Relaxed structures: P42/mnm MgH2(100) on P42/mnm TiO2(100)

1 cell of MgH2(100) on 1 of TiO2(100), with [001] along [001]; the film is strained by +2.7% and −1.0% in the plane and −0.8% along its normal. The learned potential PET-MAD placed the film on the substrate, for up to three pairs of terminations. DFT then relaxed up to 6 Å on each side of the interface, with the rest of the substrate held and the rest of the film rigid, and the same atoms of each slab alone.

The interface (18 H, 9 Mg, 16 O and 8 Ti atoms), relaxed in r2SCAN+rVV10:
51
Lattice="2.9574 0 0 0 4.5875 0 0 0 51.2" pbc="T T F"
O 2.956 1.715 6.681
Ti 1.475 2.211 7.655
O 0.003 3.413 8.437
O 1.48 1.005 9.024
Ti 2.948 4.555 9.897
O 1.478 3.74 10.792
O 0.001 1.45 11.306
Ti 1.479 2.294 12.211
O 0 3.192 13.109
O 1.479 0.898 13.607
Ti 0 0 14.504
O 1.479 3.689 15.402
O 0 1.396 15.9
Ti 1.479 2.294 16.798
O 0 3.192 17.696
O 1.479 0.898 18.194
Ti 0 0 19.092
O 1.479 3.706 19.983
O 0.001 1.411 20.502
Ti 1.482 2.284 21.391
O 0.001 3.257 22.256
O 1.479 1.01 22.83
Ti 0.009 4.552 23.661
O 1.481 3.803 24.584
H 0.003 1.361 24.99
Mg 1.482 2.268 25.913
H 0.003 3.047 26.855
H 1.482 0.796 27.192
Mg 0.004 4.531 28.112
H 1.483 3.664 29.004
H 0.004 1.367 29.433
Mg 1.483 2.246 30.324
H 0.005 3.149 31.185
H 1.482 0.844 31.68
Mg 0.004 4.528 32.547
H 1.484 3.62 33.402
H 0.006 1.329 33.899
Mg 1.485 2.238 34.758
H 0.005 3.149 35.616
H 1.482 0.844 36.111
Mg 0.004 4.528 36.979
H 1.484 3.62 37.834
H 0.006 1.329 38.331
Mg 1.485 2.238 39.19
H 0.006 3.128 40.047
H 1.483 0.834 40.522
Mg 0.005 4.536 41.392
H 1.485 3.583 42.203
H 0.007 1.241 42.808
Mg 1.49 2.344 43.627
H 0.011 2.899 44.602

The strained slab of P42/mnm MgH2(100) alone (18 H and 9 Mg atoms), relaxed in r2SCAN+rVV10:
27
Lattice="2.9574 0 0 0 4.5875 0 0 0 33.6" pbc="T T F"
H 0.012 1.592 6.955
Mg 1.49 2.14 7.934
H 0.003 3.247 8.76
H 1.481 0.895 9.35
Mg 2.955 4.539 10.177
H 1.477 3.66 11.057
H 0.007 1.353 11.519
Mg 1.486 2.246 12.379
H 0.007 3.154 13.228
H 1.485 0.85 13.723
Mg 0.006 4.534 14.59
H 1.487 3.626 15.445
H 0.009 1.335 15.942
Mg 1.488 2.243 16.801
H 0.007 3.154 17.66
H 1.485 0.85 18.154
Mg 0.006 4.534 19.022
H 1.487 3.626 19.877
H 0.009 1.335 20.374
Mg 1.488 2.243 21.233
H 0.008 3.133 22.09
H 1.486 0.84 22.564
Mg 0.007 4.542 23.435
H 1.487 3.588 24.247
H 0.009 1.246 24.851
Mg 1.492 2.35 25.67
H 0.013 2.905 26.645
